Relaxed structures from a DFT study of Ir(cyclo[CCHCHCHCH])(C2H4)2 adsorbed on Ir(111)

They can include metastable forms and reference structures, such as a clean host or a free molecule. Learned potentials proposed many of the starting structures, and made any amorphous part.

A slab (C9H12Ir151), relaxed in rev-vdW-DF2 with the first 100 atoms held:
172
Lattice="13.643 0 0 -6.8215 11.8152 0 0 0 30" pbc="T T F"
Ir 1.364 0.788 6
Ir 4.093 0.788 6
Ir 6.821 0.788 6
Ir 9.55 0.788 6
Ir 12.279 0.788 6
Ir 0 3.151 6
Ir 2.729 3.151 6
Ir 5.457 3.151 6
Ir 8.186 3.151 6
Ir 10.914 3.151 6
Ir -1.364 5.514 6
Ir 1.364 5.514 6
Ir 4.093 5.514 6
Ir 6.822 5.514 6
Ir 9.55 5.514 6
Ir -2.729 7.877 6
Ir 0 7.877 6
Ir 2.729 7.877 6
Ir 5.457 7.877 6
Ir 8.186 7.877 6
Ir -4.093 10.24 6
Ir -1.364 10.24 6
Ir 1.364 10.24 6
Ir 4.093 10.24 6
Ir 6.822 10.24 6
Ir 0 0 8.228
Ir 2.729 0 8.228
Ir 5.457 0 8.228
Ir 8.186 0 8.228
Ir 10.914 0 8.228
Ir -1.364 2.363 8.228
Ir 1.364 2.363 8.228
Ir 4.093 2.363 8.228
Ir 6.822 2.363 8.228
Ir 9.55 2.363 8.228
Ir -2.729 4.726 8.228
Ir 0 4.726 8.228
Ir 2.729 4.726 8.228
Ir 5.457 4.726 8.228
Ir 8.186 4.726 8.228
Ir -4.093 7.089 8.228
Ir -1.364 7.089 8.228
Ir 1.364 7.089 8.228
Ir 4.093 7.089 8.228
Ir 6.821 7.089 8.228
Ir -5.457 9.452 8.228
Ir -2.729 9.452 8.228
Ir 0 9.452 8.228
Ir 2.729 9.452 8.228
Ir 5.457 9.452 8.228
Ir 0 1.575 10.456
Ir 2.729 1.575 10.456
Ir 5.457 1.575 10.456
Ir 8.186 1.575 10.456
Ir 10.914 1.575 10.456
Ir -1.364 3.938 10.456
Ir 1.364 3.938 10.456
Ir 4.093 3.938 10.456
Ir 6.822 3.938 10.456
Ir 9.55 3.938 10.456
Ir -2.729 6.301 10.456
Ir 0 6.301 10.456
Ir 2.729 6.301 10.456
Ir 5.457 6.301 10.456
Ir 8.186 6.301 10.456
Ir -4.093 8.665 10.456
Ir -1.364 8.665 10.456
Ir 1.364 8.665 10.456
Ir 4.093 8.665 10.456
Ir 6.821 8.665 10.456
Ir -5.457 11.027 10.456
Ir -2.729 11.027 10.456
Ir 0 11.027 10.456
Ir 2.729 11.027 10.456
Ir 5.457 11.027 10.456
Ir 1.364 0.788 12.684
Ir 4.093 0.788 12.684
Ir 6.821 0.788 12.684
Ir 9.55 0.788 12.684
Ir 12.279 0.788 12.684
Ir 0 3.151 12.684
Ir 2.729 3.151 12.684
Ir 5.457 3.151 12.684
Ir 8.186 3.151 12.684
Ir 10.914 3.151 12.684
Ir -1.364 5.514 12.684
Ir 1.364 5.514 12.684
Ir 4.093 5.514 12.684
Ir 6.822 5.514 12.684
Ir 9.55 5.514 12.684
Ir -2.729 7.877 12.684
Ir 0 7.877 12.684
Ir 2.729 7.877 12.684
Ir 5.457 7.877 12.684
Ir 8.186 7.877 12.684
Ir -4.093 10.24 12.684
Ir -1.364 10.24 12.684
Ir 1.364 10.24 12.684
Ir 4.093 10.24 12.684
Ir 6.822 10.24 12.684
Ir 1.367 2.355 14.893
Ir 4.097 2.356 14.896
Ir 6.82 2.355 14.897
Ir 9.552 2.36 14.895
Ir 12.28 2.358 14.897
Ir -2.728 4.732 14.896
Ir -0.003 4.731 14.902
Ir 2.725 4.726 14.895
Ir 5.457 4.725 14.897
Ir 8.187 4.725 14.894
Ir -4.086 7.097 14.904
Ir -1.362 7.115 14.921
Ir 1.358 7.101 14.915
Ir 4.089 7.091 14.895
Ir 6.825 7.092 14.899
Ir 2.718 9.45 14.914
Ir -5.452 9.464 14.924
Ir -2.715 9.458 14.92
Ir -0.003 9.454 14.925
Ir 5.46 9.453 14.895
Ir -6.804 11.802 14.917
Ir -4.103 11.809 14.91
Ir -1.339 11.798 14.923
Ir 1.358 11.809 14.916
Ir 4.089 11.813 14.907
Ir -0.004 1.593 17.074
Ir 2.725 1.598 17.075
Ir 5.45 1.602 17.077
Ir 8.192 1.61 17.079
Ir 10.918 1.586 17.084
Ir -1.37 3.927 17.085
Ir 1.361 3.939 17.082
Ir 4.092 3.944 17.084
Ir 6.819 3.941 17.081
Ir 9.546 3.94 17.086
Ir -2.745 6.269 17.08
Ir -0.006 6.259 17.069
Ir 2.743 6.284 17.076
Ir 5.452 6.296 17.082
Ir 8.174 6.284 17.077
Ir -4.138 8.616 17.077
Ir 4.109 8.654 17.079
Ir 6.805 8.656 17.084
Ir 5.443 11.02 17.075
Ir -2.765 11.092 17.075
Ir 2.771 11.053 17.071
Ir 1.383 8.63 17.152
Ir 0.019 11.068 17.239
Ir -1.37 8.638 17.321
Ir -5.469 11.038 17.274
C 0.95 8.896 19.227
C -0.471 8.438 19.335
C -1.333 9.598 19.333
Ir -3.283 9.735 19.271
C 0.892 10.378 19.275
C -0.472 10.821 19.311
C -5.611 11.255 19.417
H 0.65 0.39 19.525
H 1.738 10.982 19.609
H 3.082 0.462 19.822
H -0.725 7.466 19.761
H 1.714 8.391 19.828
H 7.404 10.447 19.821
H -0.805 11.757 19.762
H -3.041 7.104 20.037
H 8.839 7.605 20.1
C -4.279 11.362 20.117
C -3.766 7.877 20.31
H -4.361 11.299 21.211
C -3.462 8.86 21.273
H -2.491 8.859 21.775
H -4.27 9.325 21.842

A slab (C9H12Ir151), relaxed in rev-vdW-DF2 with the first 100 atoms held:
172
Lattice="13.643 0 0 -6.8215 11.8152 0 0 0 30" pbc="T T F"
Ir 1.364 0.788 6
Ir 4.093 0.788 6
Ir 6.821 0.788 6
Ir 9.55 0.788 6
Ir 12.279 0.788 6
Ir 0 3.151 6
Ir 2.729 3.151 6
Ir 5.457 3.151 6
Ir 8.186 3.151 6
Ir 10.914 3.151 6
Ir -1.364 5.514 6
Ir 1.364 5.514 6
Ir 4.093 5.514 6
Ir 6.822 5.514 6
Ir 9.55 5.514 6
Ir -2.729 7.877 6
Ir 0 7.877 6
Ir 2.729 7.877 6
Ir 5.457 7.877 6
Ir 8.186 7.877 6
Ir -4.093 10.24 6
Ir -1.364 10.24 6
Ir 1.364 10.24 6
Ir 4.093 10.24 6
Ir 6.822 10.24 6
Ir 0 0 8.228
Ir 2.729 0 8.228
Ir 5.457 0 8.228
Ir 8.186 0 8.228
Ir 10.914 0 8.228
Ir -1.364 2.363 8.228
Ir 1.364 2.363 8.228
Ir 4.093 2.363 8.228
Ir 6.822 2.363 8.228
Ir 9.55 2.363 8.228
Ir -2.729 4.726 8.228
Ir 0 4.726 8.228
Ir 2.729 4.726 8.228
Ir 5.457 4.726 8.228
Ir 8.186 4.726 8.228
Ir -4.093 7.089 8.228
Ir -1.364 7.089 8.228
Ir 1.364 7.089 8.228
Ir 4.093 7.089 8.228
Ir 6.821 7.089 8.228
Ir -5.457 9.452 8.228
Ir -2.729 9.452 8.228
Ir 0 9.452 8.228
Ir 2.729 9.452 8.228
Ir 5.457 9.452 8.228
Ir 0 1.575 10.456
Ir 2.729 1.575 10.456
Ir 5.457 1.575 10.456
Ir 8.186 1.575 10.456
Ir 10.914 1.575 10.456
Ir -1.364 3.938 10.456
Ir 1.364 3.938 10.456
Ir 4.093 3.938 10.456
Ir 6.822 3.938 10.456
Ir 9.55 3.938 10.456
Ir -2.729 6.301 10.456
Ir 0 6.301 10.456
Ir 2.729 6.301 10.456
Ir 5.457 6.301 10.456
Ir 8.186 6.301 10.456
Ir -4.093 8.665 10.456
Ir -1.364 8.665 10.456
Ir 1.364 8.665 10.456
Ir 4.093 8.665 10.456
Ir 6.821 8.665 10.456
Ir -5.457 11.027 10.456
Ir -2.729 11.027 10.456
Ir 0 11.027 10.456
Ir 2.729 11.027 10.456
Ir 5.457 11.027 10.456
Ir 1.364 0.788 12.684
Ir 4.093 0.788 12.684
Ir 6.821 0.788 12.684
Ir 9.55 0.788 12.684
Ir 12.279 0.788 12.684
Ir 0 3.151 12.684
Ir 2.729 3.151 12.684
Ir 5.457 3.151 12.684
Ir 8.186 3.151 12.684
Ir 10.914 3.151 12.684
Ir -1.364 5.514 12.684
Ir 1.364 5.514 12.684
Ir 4.093 5.514 12.684
Ir 6.822 5.514 12.684
Ir 9.55 5.514 12.684
Ir -2.729 7.877 12.684
Ir 0 7.877 12.684
Ir 2.729 7.877 12.684
Ir 5.457 7.877 12.684
Ir 8.186 7.877 12.684
Ir -4.093 10.24 12.684
Ir -1.364 10.24 12.684
Ir 1.364 10.24 12.684
Ir 4.093 10.24 12.684
Ir 6.822 10.24 12.684
Ir 2.725 0.001 14.899
Ir 5.464 -0.001 14.895
Ir 10.918 0.007 14.929
Ir 1.357 2.361 14.909
Ir 4.097 2.362 14.895
Ir 6.831 2.362 14.91
Ir 9.569 2.355 14.94
Ir 12.266 2.35 14.912
Ir -2.719 4.716 14.891
Ir 0.001 4.724 14.899
Ir 2.734 4.727 14.896
Ir 5.471 4.72 14.907
Ir 8.194 4.718 14.912
Ir -4.09 7.087 14.896
Ir -1.36 7.088 14.897
Ir 1.37 7.092 14.898
Ir 4.096 7.094 14.906
Ir 6.823 7.088 14.9
Ir -2.726 9.452 14.898
Ir 0.008 9.454 14.898
Ir 2.736 9.463 14.915
Ir 5.458 9.468 14.92
Ir 8.181 9.456 14.896
Ir 1.388 11.805 14.903
Ir 6.802 11.81 14.924
Ir 8.106 1.541 17.086
Ir 0.03 1.608 17.065
Ir 2.732 1.576 17.084
Ir 5.44 1.573 17.08
Ir 1.377 3.948 17.085
Ir 4.093 3.935 17.085
Ir 6.823 3.943 17.106
Ir -1.341 3.977 17.076
Ir 9.55 4.015 17.11
Ir -2.724 6.313 17.077
Ir 0.005 6.308 17.087
Ir 2.727 6.296 17.084
Ir 5.46 6.296 17.088
Ir 8.184 6.313 17.087
Ir 4.094 8.614 17.068
Ir -4.087 8.669 17.082
Ir -1.365 8.663 17.08
Ir 1.35 8.651 17.086
Ir 6.842 8.652 17.079
Ir -5.426 11.017 17.076
Ir -2.732 11.025 17.084
Ir -0.017 11.017 17.079
Ir 2.696 11.02 17.154
Ir 10.925 1.619 17.34
Ir 5.476 10.995 17.259
C 3.205 11.327 19.205
C 10.323 0.985 19.278
Ir 9.033 2.561 19.269
C 4.538 10.661 19.281
C 5.583 11.642 19.34
C 11.761 1.161 19.35
H 4.652 9.638 19.643
H 12.267 2.036 19.76
H 6.386 2.909 19.835
H 10.609 4.804 19.811
H 2.402 10.92 19.83
H 6.566 11.469 19.78
H 7.238 0.576 19.948
C 9.778 4.339 20.344
C 7.73 1.355 20.538
C 7.245 2.687 20.473
H 8.932 5.004 20.537
C 10.003 3.203 21.148
H 11.011 2.798 21.242
H 7.369 3.366 21.322
H 8.263 1.008 21.426
H 9.353 2.989 22

A slab (C9H12Ir151), relaxed in rev-vdW-DF2 with the first 100 atoms held:
172
Lattice="13.643 0 0 -6.8215 11.8152 0 0 0 30" pbc="T T F"
Ir 1.364 0.788 6
Ir 4.093 0.788 6
Ir 6.821 0.788 6
Ir 9.55 0.788 6
Ir 12.279 0.788 6
Ir 0 3.151 6
Ir 2.729 3.151 6
Ir 5.457 3.151 6
Ir 8.186 3.151 6
Ir 10.914 3.151 6
Ir -1.364 5.514 6
Ir 1.364 5.514 6
Ir 4.093 5.514 6
Ir 6.822 5.514 6
Ir 9.55 5.514 6
Ir -2.729 7.877 6
Ir 0 7.877 6
Ir 2.729 7.877 6
Ir 5.457 7.877 6
Ir 8.186 7.877 6
Ir -4.093 10.24 6
Ir -1.364 10.24 6
Ir 1.364 10.24 6
Ir 4.093 10.24 6
Ir 6.822 10.24 6
Ir 0 0 8.228
Ir 2.729 0 8.228
Ir 5.457 0 8.228
Ir 8.186 0 8.228
Ir 10.914 0 8.228
Ir -1.364 2.363 8.228
Ir 1.364 2.363 8.228
Ir 4.093 2.363 8.228
Ir 6.822 2.363 8.228
Ir 9.55 2.363 8.228
Ir -2.729 4.726 8.228
Ir 0 4.726 8.228
Ir 2.729 4.726 8.228
Ir 5.457 4.726 8.228
Ir 8.186 4.726 8.228
Ir -4.093 7.089 8.228
Ir -1.364 7.089 8.228
Ir 1.364 7.089 8.228
Ir 4.093 7.089 8.228
Ir 6.821 7.089 8.228
Ir -5.457 9.452 8.228
Ir -2.729 9.452 8.228
Ir 0 9.452 8.228
Ir 2.729 9.452 8.228
Ir 5.457 9.452 8.228
Ir 0 1.575 10.456
Ir 2.729 1.575 10.456
Ir 5.457 1.575 10.456
Ir 8.186 1.575 10.456
Ir 10.914 1.575 10.456
Ir -1.364 3.938 10.456
Ir 1.364 3.938 10.456
Ir 4.093 3.938 10.456
Ir 6.822 3.938 10.456
Ir 9.55 3.938 10.456
Ir -2.729 6.301 10.456
Ir 0 6.301 10.456
Ir 2.729 6.301 10.456
Ir 5.457 6.301 10.456
Ir 8.186 6.301 10.456
Ir -4.093 8.665 10.456
Ir -1.364 8.665 10.456
Ir 1.364 8.665 10.456
Ir 4.093 8.665 10.456
Ir 6.821 8.665 10.456
Ir -5.457 11.027 10.456
Ir -2.729 11.027 10.456
Ir 0 11.027 10.456
Ir 2.729 11.027 10.456
Ir 5.457 11.027 10.456
Ir 1.364 0.788 12.684
Ir 4.093 0.788 12.684
Ir 6.821 0.788 12.684
Ir 9.55 0.788 12.684
Ir 12.279 0.788 12.684
Ir 0 3.151 12.684
Ir 2.729 3.151 12.684
Ir 5.457 3.151 12.684
Ir 8.186 3.151 12.684
Ir 10.914 3.151 12.684
Ir -1.364 5.514 12.684
Ir 1.364 5.514 12.684
Ir 4.093 5.514 12.684
Ir 6.822 5.514 12.684
Ir 9.55 5.514 12.684
Ir -2.729 7.877 12.684
Ir 0 7.877 12.684
Ir 2.729 7.877 12.684
Ir 5.457 7.877 12.684
Ir 8.186 7.877 12.684
Ir -4.093 10.24 12.684
Ir -1.364 10.24 12.684
Ir 1.364 10.24 12.684
Ir 4.093 10.24 12.684
Ir 6.822 10.24 12.684
Ir 0.001 0.006 14.904
Ir 2.73 -0.001 14.897
Ir -1.361 2.372 14.913
Ir 1.363 2.374 14.914
Ir 4.089 2.366 14.894
Ir 6.824 2.363 14.896
Ir 9.558 2.368 14.896
Ir -2.7 4.717 14.925
Ir -0.003 4.73 14.932
Ir 2.714 4.729 14.914
Ir 5.456 4.728 14.896
Ir 8.193 4.726 14.896
Ir -4.084 7.086 14.905
Ir -1.349 7.074 14.922
Ir 1.349 7.089 14.947
Ir 4.084 7.09 14.901
Ir 6.826 7.089 14.894
Ir -5.452 9.45 14.894
Ir -2.72 9.445 14.907
Ir 0.012 9.442 14.907
Ir 2.714 9.442 14.918
Ir 5.455 9.451 14.896
Ir -1.363 11.811 14.898
Ir 1.368 11.81 14.894
Ir 4.095 11.811 14.898
Ir 0 1.519 17.066
Ir 2.748 1.558 17.078
Ir 5.457 1.582 17.081
Ir 8.184 1.579 17.08
Ir 10.89 1.553 17.079
Ir 1.4 3.914 17.139
Ir 4.114 3.933 17.078
Ir 6.819 3.937 17.083
Ir 9.521 3.934 17.078
Ir -2.79 6.304 17.089
Ir 2.779 6.32 17.069
Ir 5.464 6.302 17.082
Ir 8.176 6.301 17.082
Ir -4.105 8.67 17.087
Ir -1.362 8.727 17.071
Ir 4.113 8.666 17.078
Ir 6.823 8.663 17.084
Ir -5.457 11.023 17.084
Ir -2.733 11.031 17.083
Ir 2.734 11.044 17.079
Ir 5.455 11.014 17.082
Ir 0.004 11.059 17.07
Ir -1.4 3.89 17.247
Ir 1.368 8.699 17.225
Ir 0.014 6.3 17.324
C 0.939 4.046 19.214
C -0.409 3.422 19.269
C -1.419 4.439 19.33
C 0.702 5.509 19.312
C -0.723 5.761 19.345
Ir -1.575 7.523 19.285
C 1.335 8.782 19.36
H -0.558 2.393 19.605
H 1.828 9.746 19.579
H 1.458 6.178 19.72
H 2.024 7.991 19.69
H 1.743 3.597 19.806
H -2.408 4.298 19.764
H 9.468 7.134 19.998
C 0.014 8.734 20.087
H -0.437 9.739 20.141
C -3.24 7.035 20.553
H -2.983 9.179 20.834
C -2.566 8.187 21.046
H -3.1 6.073 21.053
H 0.162 8.355 21.113
H -1.946 8.136 21.942

A slab (C9H12Ir151), relaxed in rev-vdW-DF2 with the first 100 atoms held:
172
Lattice="13.643 0 0 -6.8215 11.8152 0 0 0 30" pbc="T T F"
Ir 1.364 0.788 6
Ir 4.093 0.788 6
Ir 6.821 0.788 6
Ir 9.55 0.788 6
Ir 12.279 0.788 6
Ir 0 3.151 6
Ir 2.729 3.151 6
Ir 5.457 3.151 6
Ir 8.186 3.151 6
Ir 10.914 3.151 6
Ir -1.364 5.514 6
Ir 1.364 5.514 6
Ir 4.093 5.514 6
Ir 6.822 5.514 6
Ir 9.55 5.514 6
Ir -2.729 7.877 6
Ir 0 7.877 6
Ir 2.729 7.877 6
Ir 5.457 7.877 6
Ir 8.186 7.877 6
Ir -4.093 10.24 6
Ir -1.364 10.24 6
Ir 1.364 10.24 6
Ir 4.093 10.24 6
Ir 6.822 10.24 6
Ir 0 0 8.228
Ir 2.729 0 8.228
Ir 5.457 0 8.228
Ir 8.186 0 8.228
Ir 10.914 0 8.228
Ir -1.364 2.363 8.228
Ir 1.364 2.363 8.228
Ir 4.093 2.363 8.228
Ir 6.822 2.363 8.228
Ir 9.55 2.363 8.228
Ir -2.729 4.726 8.228
Ir 0 4.726 8.228
Ir 2.729 4.726 8.228
Ir 5.457 4.726 8.228
Ir 8.186 4.726 8.228
Ir -4.093 7.089 8.228
Ir -1.364 7.089 8.228
Ir 1.364 7.089 8.228
Ir 4.093 7.089 8.228
Ir 6.821 7.089 8.228
Ir -5.457 9.452 8.228
Ir -2.729 9.452 8.228
Ir 0 9.452 8.228
Ir 2.729 9.452 8.228
Ir 5.457 9.452 8.228
Ir 0 1.575 10.456
Ir 2.729 1.575 10.456
Ir 5.457 1.575 10.456
Ir 8.186 1.575 10.456
Ir 10.914 1.575 10.456
Ir -1.364 3.938 10.456
Ir 1.364 3.938 10.456
Ir 4.093 3.938 10.456
Ir 6.822 3.938 10.456
Ir 9.55 3.938 10.456
Ir -2.729 6.301 10.456
Ir 0 6.301 10.456
Ir 2.729 6.301 10.456
Ir 5.457 6.301 10.456
Ir 8.186 6.301 10.456
Ir -4.093 8.665 10.456
Ir -1.364 8.665 10.456
Ir 1.364 8.665 10.456
Ir 4.093 8.665 10.456
Ir 6.821 8.665 10.456
Ir -5.457 11.027 10.456
Ir -2.729 11.027 10.456
Ir 0 11.027 10.456
Ir 2.729 11.027 10.456
Ir 5.457 11.027 10.456
Ir 1.364 0.788 12.684
Ir 4.093 0.788 12.684
Ir 6.821 0.788 12.684
Ir 9.55 0.788 12.684
Ir 12.279 0.788 12.684
Ir 0 3.151 12.684
Ir 2.729 3.151 12.684
Ir 5.457 3.151 12.684
Ir 8.186 3.151 12.684
Ir 10.914 3.151 12.684
Ir -1.364 5.514 12.684
Ir 1.364 5.514 12.684
Ir 4.093 5.514 12.684
Ir 6.822 5.514 12.684
Ir 9.55 5.514 12.684
Ir -2.729 7.877 12.684
Ir 0 7.877 12.684
Ir 2.729 7.877 12.684
Ir 5.457 7.877 12.684
Ir 8.186 7.877 12.684
Ir -4.093 10.24 12.684
Ir -1.364 10.24 12.684
Ir 1.364 10.24 12.684
Ir 4.093 10.24 12.684
Ir 6.822 10.24 12.684
Ir 0.009 -0.001 14.924
Ir 5.457 0 14.898
Ir 8.194 0 14.898
Ir 1.352 2.345 14.925
Ir -1.347 2.354 14.922
Ir 4.087 2.358 14.907
Ir 6.829 2.365 14.896
Ir 9.558 2.361 14.905
Ir -2.727 4.724 14.9
Ir 0.003 4.717 14.896
Ir 2.73 4.72 14.899
Ir 5.461 4.728 14.895
Ir 8.19 4.74 14.911
Ir -4.097 7.099 14.915
Ir -1.362 7.088 14.897
Ir 1.367 7.088 14.897
Ir 4.097 7.091 14.895
Ir 6.828 7.097 14.914
Ir -5.458 9.471 14.936
Ir -2.728 9.463 14.889
Ir 0.004 9.454 14.898
Ir 2.736 9.453 14.897
Ir 5.459 9.473 14.902
Ir -4.108 11.808 14.911
Ir 4.107 11.813 14.913
Ir 2.772 1.586 17.066
Ir 5.471 1.581 17.084
Ir 8.184 1.575 17.084
Ir 10.874 1.6 17.067
Ir 4.098 3.935 17.085
Ir 6.82 3.939 17.087
Ir 9.548 3.941 17.088
Ir -1.361 3.959 17.081
Ir 1.37 3.969 17.081
Ir -2.719 6.288 17.087
Ir 0.01 6.302 17.082
Ir 2.723 6.3 17.085
Ir 5.44 6.277 17.081
Ir 8.191 6.31 17.124
Ir -4.01 8.622 17.107
Ir 6.741 8.609 17.095
Ir -1.352 8.664 17.077
Ir 1.365 8.662 17.081
Ir 4.08 8.651 17.079
Ir -2.683 11.028 17.072
Ir 0.01 11.028 17.087
Ir 2.714 11.022 17.081
Ir 5.439 10.999 17.146
Ir -0.012 1.6 17.263
Ir -5.416 11.005 17.32
Ir 8.109 8.844 19.242
C 5.978 11.247 19.194
C 12.877 0.918 19.284
C 0.603 1.341 19.348
C 7.409 10.774 19.261
C 1.445 0.122 19.35
H 12.043 1.519 19.649
H 2.455 0.126 19.758
H 0.938 2.277 19.796
H 5.898 7.286 19.795
H 5.222 10.743 19.807
H -3.194 7.54 19.896
H -3.122 10.021 19.947
C 6.821 7.471 20.348
C -3.895 8.088 20.528
H 7.387 6.573 20.607
C -3.855 9.491 20.562
C 6.961 8.655 21.108
H 6.139 9.37 21.143
H -4.299 7.522 21.372
H -4.239 10.038 21.426
H 7.62 8.68 21.979
